Relaxed structures: amorphous Zr39Si27Ti21Ta13

A learned potential made each cell by melting and quenching, and DFT then relaxed it at 0 K.

A cell of the glass, with its volume free (Si26Ta12Ti20Zr37), relaxed in r2SCAN:
95
Lattice="12.1143 0 0 0 12.1143 0 0 0 12.1143" pbc="T T T"
Ta 11.72 4.499 0.237
Zr 6.805 5.384 0.206
Ti 11.296 1.892 0.445
Zr 6.681 2.001 0.488
Si 9.485 5.599 0.523
Zr 7.186 10.983 0.499
Si 4.303 11.556 0.506
Zr 11.317 7.669 0.624
Zr 8.244 7.991 0.665
Si 2.001 7.916 1.439
Zr 4.983 8.975 1.624
Si 0.507 12.025 1.594
Ti 4.024 1.852 1.701
Ti 1.908 5.313 1.674
Ta 9.054 3.178 1.786
Si 4.588 5.867 2.022
Si 9.621 9.732 2.123
Ti 10.137 0.163 2.375
Zr 1.128 2.611 2.527
Si 8.286 5.614 2.563
Zr 2.744 10.99 2.645
Ti 6.291 3.782 2.653
Ti 7.583 0.792 2.946
Ta 10.901 4.924 2.894
Ti 5.372 11.769 2.945
Zr 0.057 9.662 2.956
Si 0.326 6.978 3.059
Ta 7.364 9.882 3.4
Si 10.75 2.423 3.691
Ti 3.584 4.051 3.717
Zr 6.375 6.807 3.875
Zr 2.936 7.251 3.912
Si 3.16 1.219 3.959
Zr 9.645 7.589 3.966
Ti 1.11 4.955 4.499
Zr 0.422 0.274 4.598
Zr 4.765 9.511 4.747
Zr 8.453 4.098 4.775
Ta 9.891 10.475 4.787
Si 1.957 9.807 4.94
Zr 5.586 2.09 5.014
Zr 8.983 1.165 5.255
Ta 6.747 11.494 5.587
Zr 0.339 7.671 5.68
Si 10.574 5.636 5.771
Si 4.71 7.132 6.009
Zr 2.616 2.538 6.147
Zr 7.32 8.75 6.238
Zr 11.532 3.069 6.325
Si 8.139 6.286 6.287
Zr 3.172 11.718 6.383
Ti 2.737 5.467 6.509
Si 10.868 0.197 6.737
Ti 0.315 10.239 6.864
Si 7.471 2.648 7.017
Zr 5.833 4.836 7.016
Si 8.839 11.021 7.116
Ta 2.724 8.664 7.195
Si 5.249 10.228 7.435
Zr 9.961 7.996 7.531
Zr 9.282 4.43 7.948
Ti 0.036 5.832 7.914
Zr 5.689 0.827 7.966
Ta 0.747 1.074 8.034
Si 1.453 3.778 8.191
Ti 9.211 1.234 8.53
Zr 5.113 7.759 8.604
Ta 3.91 3.137 8.803
Si 3.143 0.614 8.933
Ti 10.691 10.767 8.913
Ti 2.769 5.954 9.084
Ti 0.114 8.396 9.233
Ti 1.425 10.83 9.245
Zr 7.571 10.103 9.26
Zr 7.677 6.631 9.469
Ta 6.696 3.101 9.606
Ta 11.511 3.323 9.665
Si 5.25 5.268 9.759
Si 2.63 8.467 9.793
Zr 4.447 10.541 10.065
Si 7.107 0.516 10.231
Si 11.456 0.715 10.208
Ta 10.579 6.126 10.211
Si 9.782 8.641 10.29
Ti 4.682 1.389 10.827
Zr 9.099 3.563 10.895
Zr 1.883 3.735 10.933
Si 6.206 8.615 11.135
Ti 1.189 6.569 11.191
Zr 1.921 0.797 11.48
Zr 4.009 7.011 11.613
Ti 9.202 0.775 11.675
Zr 1.704 9.891 11.943
Zr 10.847 10.714 11.931
Zr 4.36 3.982 12.11

A cell of the glass, with its volume free (Si27Ta14Ti21Zr39), relaxed in r2SCAN:
101
Lattice="12.3577 0 0 0 12.3577 0 0 0 12.3577" pbc="T T T"
Zr 1.813 0.498 0.187
Ta 0.729 3.467 0.19
Zr 11.025 1.076 0.329
Si 8.1 0.976 0.381
Si 2.423 5.471 0.632
Si 8.035 5.514 0.725
Zr 9.409 10.712 0.826
Si 2.805 9.121 1.326
Zr 6.318 2.625 1.52
Ta 5.522 5.748 1.491
Ti 0.739 7.618 1.468
Si 4.334 0.555 1.621
Zr 0.658 10.804 1.61
Ti 5.3 8.551 1.696
Zr 3.121 3.043 1.927
Ti 10.643 6.147 1.893
Zr 6.6 11.646 2.135
Si 10.997 3.602 2.215
Zr 8.034 7.89 2.35
Ta 0.219 1.668 2.683
Ti 3.058 6.967 2.715
Zr 9.24 1.543 2.778
Ti 0.966 4.769 2.772
Si 10.961 11.925 2.927
Si 2.406 0.531 3.025
Zr 8.225 4.516 3.226
Si 5.514 4.028 3.507
Zr 10.896 9.16 3.491
Zr 3.806 10.445 3.499
Si 1.447 9.089 3.729
Si 6.419 9.557 3.878
Ti 4.657 1.561 4.025
Si 9.672 6.732 4.182
Zr 5.663 6.845 4.169
Zr 0.117 6.885 4.295
Zr 7.199 1.577 4.531
Ti 3.38 4.874 4.5
Zr 8.754 11.087 4.481
Ta 0.708 11.52 4.56
Zr 10.933 4.278 4.856
Zr 1.862 2.329 5.091
Zr 10.934 0.964 5.448
Ti 5.792 11.584 5.442
Si 3.133 12.307 5.359
Ta 8.132 8.456 5.555
Si 1.161 4.827 5.677
Zr 2.824 7.369 5.784
Ta 7.92 5.761 5.897
Zr 5.767 3.818 6.109
Ti 8.819 2.984 6.382
Ti 5.636 9.101 6.425
Ti 0.712 9.165 6.457
Zr 10.567 7.597 6.624
Ta 5.351 6.569 7.037
Zr 3.397 10.372 7.143
Zr 4.54 1.228 7.231
Zr 8.186 0.199 7.255
Zr 1.036 0.156 7.368
Ti 3.168 4.704 7.427
Si 9.857 5.047 7.398
Zr 10.516 10.557 7.373
Zr 12.144 3.261 7.554
Si 7.72 9.909 7.758
Zr 0.454 6.203 7.913
Si 10.886 0.852 8.261
Si 2.257 2.353 8.413
Zr 6.916 4.841 8.655
Ta 8.335 7.487 8.719
Ta 2.545 7.761 8.767
Si 1.328 10.223 8.819
Si 6.913 1.974 8.898
Zr 5.838 11.524 9.172
Zr 9.596 3.112 9.323
Ta 5.787 8.357 9.273
Ta 4.581 3.074 9.407
Ta 11.666 8.639 9.42
Si 4.394 5.934 9.502
Ti 10.55 6.097 9.531
Ta 2.86 0.015 9.801
Si 3.722 9.829 9.804
Ti 2.2 4.674 10.036
Ti 8.873 9.973 10.101
Ti 0.294 1.791 10.174
Si 12.067 4.221 10.175
Zr 8.926 0.5 10.258
Zr 11.852 11.41 10.482
Si 8.496 5.431 10.622
Si 2.799 2.39 11.141
Ti 7.274 3.245 11.21
Ti 6.339 6.423 11.252
Zr 0.337 6.638 11.301
Ta 1.621 9.556 11.343
Ti 5.299 1.219 11.585
Ti 4.554 4.309 11.743
Zr 3.702 7.502 11.667
Si 7.073 11.412 11.654
Ti 6.86 8.946 11.819
Zr 9.554 7.587 11.856
Zr 10.174 4.05 12.12
Si 11.606 9.199 12.2
Zr 4.366 10.765 12.217

A cell of the glass, with its volume free (Si27Ta12Ti21Zr39), relaxed in r2SCAN:
99
Lattice="12.2731 0 0 0 12.2731 0 0 0 12.2731" pbc="T T T"
Zr 2.737 0.908 0.187
Ti 1.869 3.827 0.447
Ti 10.215 8.368 0.606
Zr 12.271 1.437 0.662
Zr 1.146 9.671 0.783
Si 8.414 10.233 0.932
Zr 7.336 2.3 1.059
Si 10.044 2.757 1.151
Ti 4.457 3.13 1.314
Zr 9.549 5.436 1.442
Zr 7.366 7.723 1.357
Zr 2.279 6.544 1.532
Zr 4.362 8.705 1.652
Zr 6.02 11.37 1.742
Si 3.198 11.085 1.792
Zr 9.815 0.028 2.014
Ti 5.271 5.756 2.197
Si 1.949 2.277 2.458
Ta 11.981 7.325 2.528
Zr 12.129 4.081 2.714
Si 11.397 9.983 2.782
Ta 0.965 12.091 2.777
Si 9.457 7.783 3.121
Si 7.517 0.781 3.271
Zr 4.073 0.989 3.378
Ti 9.081 3.041 3.518
Si 7.622 5.432 3.515
Ti 1.731 9.402 3.53
Ti 6.27 3.144 3.694
Si 11.268 1.475 3.755
Si 3.66 7.008 3.818
Si 4.28 10.366 3.802
Zr 2.976 4.328 3.857
Ti 5.942 8.285 3.959
Zr 8.435 10.186 4.035
Zr 10.423 5.584 4.411
Ta 1.179 6.853 4.708
Ta 11.806 11.446 5.019
Ta 5.396 5.377 5.09
Zr 6 11.887 5.154
Ti 9.049 0.885 5.284
Zr 1.294 1.908 5.265
Zr 10.991 8.549 5.291
Ta 8.116 7.211 5.405
Ti 2.753 11.591 5.527
Si 0.537 4.592 5.68
Ti 10.69 3.043 5.786
Zr 4.468 2.331 5.955
Ta 7.926 4.297 5.964
Zr 3.805 8.64 6.021
Si 1.181 9.413 6.032
Si 6.584 9.275 6.275
Si 9.729 10.853 6.45
Si 7.252 1.866 6.984
Zr 3.068 4.927 7.078
Zr 10.291 6.012 7.162
Ti 5.84 6.823 7.16
Si 0.904 12.194 7.247
Si 4.67 11.126 7.31
Ti 7.452 11.443 7.46
Zr 10.656 0.854 7.698
Zr 0.846 7.157 7.675
Ti 8.719 8.74 7.68
Ta 5.701 3.815 8.002
Ta 11.79 10.063 7.952
Zr 2.676 1.66 8.266
Zr 0.167 3.401 8.256
Zr 2.518 10.159 8.422
Si 3.384 7.435 8.628
Zr 7.736 6.086 8.659
Zr 9.368 3.608 8.813
Zr 5.403 0.805 8.994
Si 8.188 1.031 9.073
Zr 5.762 9.217 9.061
Ta 9.486 10.983 9.214
Si 11.558 5.684 9.586
Ti 5.053 5.711 9.718
Ta 10.686 8.187 9.656
Zr 0.6 12.113 10.015
Zr 2.016 5.273 10.102
Ti 6.859 2.818 10.408
Zr 0.981 8.733 10.379
Si 1.353 2.504 10.623
Ti 4.073 3.063 10.575
Ti 8.455 9.051 10.77
Zr 10.016 1.398 10.94
Si 6.665 7.282 10.934
Ti 9.317 6.324 11.022
Zr 7.395 11.807 11.128
Zr 3.969 10.914 11.201
Zr 3.892 7.772 11.338
Ta 11.506 3.937 11.5
Si 8.856 3.856 11.56
Zr 10.837 10.774 11.708
Si 5.346 1.099 11.867
Si 6.098 9.502 11.879
Ti 6.6 5.04 12.109
Si 4.009 5.166 12.086
Ti 12.124 6.484 12.119

A cell of the glass, with its volume free (Si27Ta14Ti21Zr39), relaxed in r2SCAN:
101
Lattice="12.3243 0 0 0 12.3243 0 0 0 12.3243" pbc="T T T"
Zr 8.368 4.728 0.037
Zr 11.089 6.407 0.065
Zr 8.441 7.927 0.178
Si 10.778 9.547 0.222
Zr 0.743 11.375 0.17
Zr 10.335 0.243 0.53
Ta 5.01 1.539 0.536
Ta 1.105 4.411 0.487
Zr 1.266 8.242 0.494
Si 3.578 3.832 1.115
Ta 6.225 9.511 1.16
Si 6.697 3.195 1.453
Si 3.993 8.185 1.491
Ti 2.385 1.574 1.577
Si 9.177 2.531 1.809
Zr 5.824 5.979 1.932
Ta 8.906 10.214 2.136
Zr 3.95 11.208 2.057
Si 8.889 6.152 2.163
Zr 7.172 0.45 2.293
Ti 10.835 4.59 2.331
Si 0.48 6.278 2.256
Ta 10.759 7.93 2.543
Zr 11.951 1.836 2.609
Ti 2.971 6.176 2.68
Ti 11.58 10.517 2.694
Ti 1.709 8.65 3.106
Ti 1.152 11.577 3.055
Si 9.794 0.097 3.237
Zr 4.703 2.543 3.23
Ti 7.68 8.071 3.261
Ti 7.692 4.195 3.526
Zr 1.682 3.851 3.572
Si 6.52 10.361 3.567
Ti 4.72 8.351 4.006
Ti 2.087 1.083 4.425
Si 11.351 3.824 4.616
Si 2.886 10.495 4.59
Ta 9.382 2.168 4.687
Ta 4.355 4.99 4.721
Si 6.772 1.809 4.756
Ta 9.261 6.176 4.779
Zr 0.012 6.335 4.929
Si 6.497 6.498 4.911
Zr 9.82 9.122 5.029
Zr 5.039 11.991 5.077
Si 2.656 7.131 5.242
Ti 11.452 12.217 5.228
Zr 0.473 9.476 5.39
Zr 8.262 11.703 5.479
Ti 6.662 8.971 5.844
Zr 3.955 2.162 6.142
Zr 6.61 4.178 6.343
Zr 0.13 2.35 6.582
Ti 1.775 11.877 6.727
Zr 9.671 4.248 6.781
Ti 2.399 4.586 6.761
Ti 3.691 9.624 6.888
Zr 4.708 6.905 7.065
Zr 10.895 7.618 7.326
Si 6.076 10.985 7.27
Zr 6.842 1.414 7.38
Si 12.149 4.967 7.44
Ta 9.955 1.079 7.508
Zr 7.979 6.832 7.502
Si 8.625 9.565 7.478
Ta 11.045 10.765 7.603
Zr 1.5 6.951 7.848
Si 1.142 9.6 7.94
Si 2.215 1.608 8.435
Zr 4.479 3.26 8.519
Si 10.848 3.17 8.929
Si 6.066 5.486 8.949
Zr 4.334 12.16 8.894
Zr 7.954 11.809 9.123
Zr 6.248 9.243 9.309
Zr 8.056 3.516 9.413
Ti 12.188 1.142 9.598
Ti 3.52 5.628 9.625
Zr 10.625 5.836 9.624
Zr 1.061 3.856 9.687
Zr 3.059 8.44 9.739
Ti 9.355 8.83 9.817
Zr 1.703 11.375 9.808
Si 9.642 1.298 10.209
Si 5.879 1.647 10.216
Si 8.022 6.328 10.196
Zr 12.182 8.736 10.168
Ta 10.768 11.27 10.258
Si 1.143 6.403 10.722
Ti 3.094 2.325 10.982
Zr 5.643 7.327 11.331
Zr 5.561 4.199 11.412
Ta 5.773 11.496 11.496
Zr 10.701 3.221 11.803
Ti 3.678 9.772 11.771
Ta 8.322 10.837 11.796
Ti 7.778 1.631 11.939
Si 3.267 12.263 11.909
Si 0.65 1.888 12.011
Ta 3.341 6.097 12.216

A cell of the glass, with its volume free (Si27Ta12Ti21Zr39), relaxed in r2SCAN:
99
Lattice="12.2683 0 0 0 12.2683 0 0 0 12.2683" pbc="T T T"
Ti 2.525 7.926 0.017
Ta 1.507 5.308 0.437
Si 8.262 9.837 0.495
Ti 8.881 0.09 0.696
Zr 8.761 3.033 0.72
Si 4.512 0.301 0.846
Ti 3.917 3.196 0.84
Ta 0.971 10.142 0.99
Ti 6.381 1.949 1.086
Si 11.425 3.734 1.082
Ti 6.368 4.976 1.13
Zr 11.899 7.587 1.056
Zr 11.535 0.767 1.534
Zr 6.061 7.937 1.513
Si 3.968 5.912 1.81
Si 10.66 10.239 1.846
Zr 3.891 10.122 1.858
Zr 2.221 0.418 2.143
Zr 9.07 7.919 2.193
Ta 8.96 5.156 2.265
Zr 1.399 3.461 2.72
Zr 7.307 10.72 2.838
Ti 11.708 5.57 2.944
Zr 1.834 7.398 2.889
Si 8.078 1.138 2.958
Si 4.958 3.627 3.221
Ti 5.402 0.892 3.365
Zr 10.366 2.734 3.563
Ti 0.789 10.46 3.558
Ti 6.279 5.881 3.736
Ti 7.488 3.497 3.924
Zr 11.372 8.466 4.093
Ta 0.281 0.912 4.164
Si 7.259 8.203 4.175
Si 5.027 10.796 4.194
Zr 9.95 11.575 4.189
Zr 4.37 8.261 4.345
Zr 3.071 2.189 4.764
Zr 9.498 5.886 4.932
Zr 3.189 5.397 5.024
Si 0.535 6.363 5.214
Zr 2.669 11.427 5.152
Zr 7.802 1.292 5.735
Zr 0.243 3.705 5.748
Ta 9.311 8.935 5.826
Si 5.182 0.319 5.885
Ti 5.332 3.158 5.972
Zr 6.93 10.252 5.99
Si 9.669 3.379 6.096
Ta 11.867 10.871 6.106
Zr 1.569 8.697 6.23
Ti 10.914 1.214 6.35
Si 1.215 0.98 6.505
Zr 6.456 7.077 6.469
Ti 4.291 10.093 6.946
Si 3.804 7.448 6.954
Ta 7.553 4.405 7.074
Ti 11.344 7.324 7.118
Si 2.774 3.649 7.155
Si 9.252 11.424 7.203
Si 8.888 6.709 7.409
Zr 3.649 1.178 7.842
Ti 1.428 5.715 7.874
Ti 9.038 1.817 8.315
Zr 10.622 4.749 8.41
Zr 4.682 5.345 8.371
Zr 1.58 11.206 8.411
Zr 6.632 12.122 8.428
Ti 8.282 9.043 8.482
Si 11.163 0.161 8.701
Zr 0.564 2.338 8.706
Ti 6.268 2.747 8.717
Zr 11.225 9.663 8.704
Ti 5.77 8.561 8.99
Zr 2.948 8.492 9.332
Si 4.322 11.018 9.344
Ta 7.359 5.979 9.459
Si 9.832 7.238 9.568
Si 8.538 3.748 9.95
Si 2.287 0.865 10.123
Zr 3.146 3.52 10.052
Ti 0.098 7.044 10.052
Zr 9.085 11.33 10.192
Si 2.496 6.083 10.317
Si 0.378 4.466 10.362
Ta 4.786 1.225 10.733
Ta 7.608 1.428 10.799
Si 0.884 9.427 10.76
Zr 10.588 2.231 10.881
Zr 12.251 11.937 11.116
Si 5.81 3.649 11.198
Ta 7.473 8.032 11.184
Ti 4.83 6.197 11.337
Si 4.779 8.832 11.463
Zr 10.504 9.037 11.527
Ta 2.923 10.988 11.541
Zr 6.246 11.075 11.571
Zr 10.072 5.601 11.673
Zr 1.341 2.341 12.107

A cell of the glass, with its volume free (Si27Ta14Ti21Zr39), relaxed in r2SCAN:
101
Lattice="12.3564 0 0 0 12.3564 0 0 0 12.3564" pbc="T T T"
Si 3.704 4.94 0.158
Zr 4.324 2.327 0.295
Ta 6.316 4.943 0.34
Zr 8.763 7.201 0.604
Zr 6.951 9.722 0.946
Ti 0.644 11.5 0.854
Zr 10.924 2.524 1.208
Zr 10.371 9.92 1.279
Ti 11.123 5.633 1.469
Zr 3.827 7.293 1.547
Zr 1.581 3.96 1.725
Zr 8.391 0.445 1.8
Zr 5.263 12.209 1.781
Ta 3.028 10.182 2.078
Si 11.016 0.028 2.204
Ta 2.502 0.649 2.224
Si 6.4 2.605 2.162
Ti 8.682 3.945 2.163
Zr 0.656 7.96 2.318
Ti 6.559 6.697 2.478
Ti 4.57 4.551 2.731
Si 8.284 8.712 3.086
Si 9.05 6.258 3.194
Si 7.077 10.955 3.332
Si 11.639 4.013 3.411
Si 2.518 6.013 3.45
Ta 5.446 8.976 3.414
Ta 0.356 1.588 3.468
Ti 4.334 2.021 3.699
Zr 0.593 10.976 3.945
Ti 9.585 11.305 3.986
Zr 9.951 1.96 4.446
Zr 7.15 4.123 4.396
Zr 10.683 8.188 4.394
Zr 7.034 0.831 4.616
Ti 2.364 3.595 4.604
Zr 2.678 8.656 4.689
Zr 4.31 11.402 4.723
Ti 0.479 6.073 4.841
Si 2.22 0.845 5.115
Ti 10.018 5.073 5.259
Zr 7.557 7.109 5.293
Si 4.709 3.929 5.442
Zr 4.486 6.521 5.49
Zr 7.94 9.896 5.671
Zr 0.069 3.362 5.965
Si 5.276 9.149 6.021
Si 10.837 10.405 5.996
Zr 12.141 0.395 6.531
Zr 4.423 1.657 6.709
Ta 9.23 0.003 6.755
Zr 0.705 9.253 6.798
Zr 7.437 2.137 6.91
Si 1.989 6.925 6.933
Zr 6.441 4.76 7.358
Ti 2.699 11.603 7.422
Zr 11.871 5.736 7.545
Si 1.896 1.813 7.577
Zr 9.954 3.147 7.562
Zr 10.104 8.223 7.562
Zr 2.892 4.438 7.737
Zr 6.042 11.587 7.699
Si 8.914 5.815 7.897
Zr 6.9 8.015 7.909
Zr 3.675 8.761 8.166
Si 8.448 10.308 8.388
Si 4.842 6.304 8.675
Ta 11.177 10.782 8.684
Si 10.849 0.983 8.888
Ta 0.235 3.06 9.118
Si 5.989 1.747 9.265
Zr 8.367 0.404 9.573
Ta 3.466 1.202 9.561
Zr 0.363 8.047 9.584
Si 4.295 10.978 9.635
Zr 7.95 3.76 9.723
Ti 0.777 0.315 9.756
Si 1.088 5.463 9.787
Ti 1.89 10.361 9.89
Ti 5.012 4.105 10.181
Ti 7.313 6.373 10.207
Zr 10.613 5.806 10.308
Ti 6.606 9.663 10.296
Zr 9.537 9.096 10.582
Ti 10.316 2.688 10.768
Ti 2.407 3.576 10.834
Ti 3.668 6.91 10.809
Si 11.94 10.257 11.149
Ta 5.834 12.257 11.223
Ti 10.691 0.086 11.619
Si 12.344 4.109 11.744
Si 8.351 11.351 11.816
Ta 4.357 9.581 11.924
Ta 3.02 12.041 11.933
Ta 0.948 1.688 12.075
Zr 7.635 2.133 12.095
Si 8.965 4.614 12.102
Si 11.498 7.772 12.149
Ti 1.287 6.268 12.239
Si 6.013 7.484 12.15
Ta 1.688 8.99 12.234
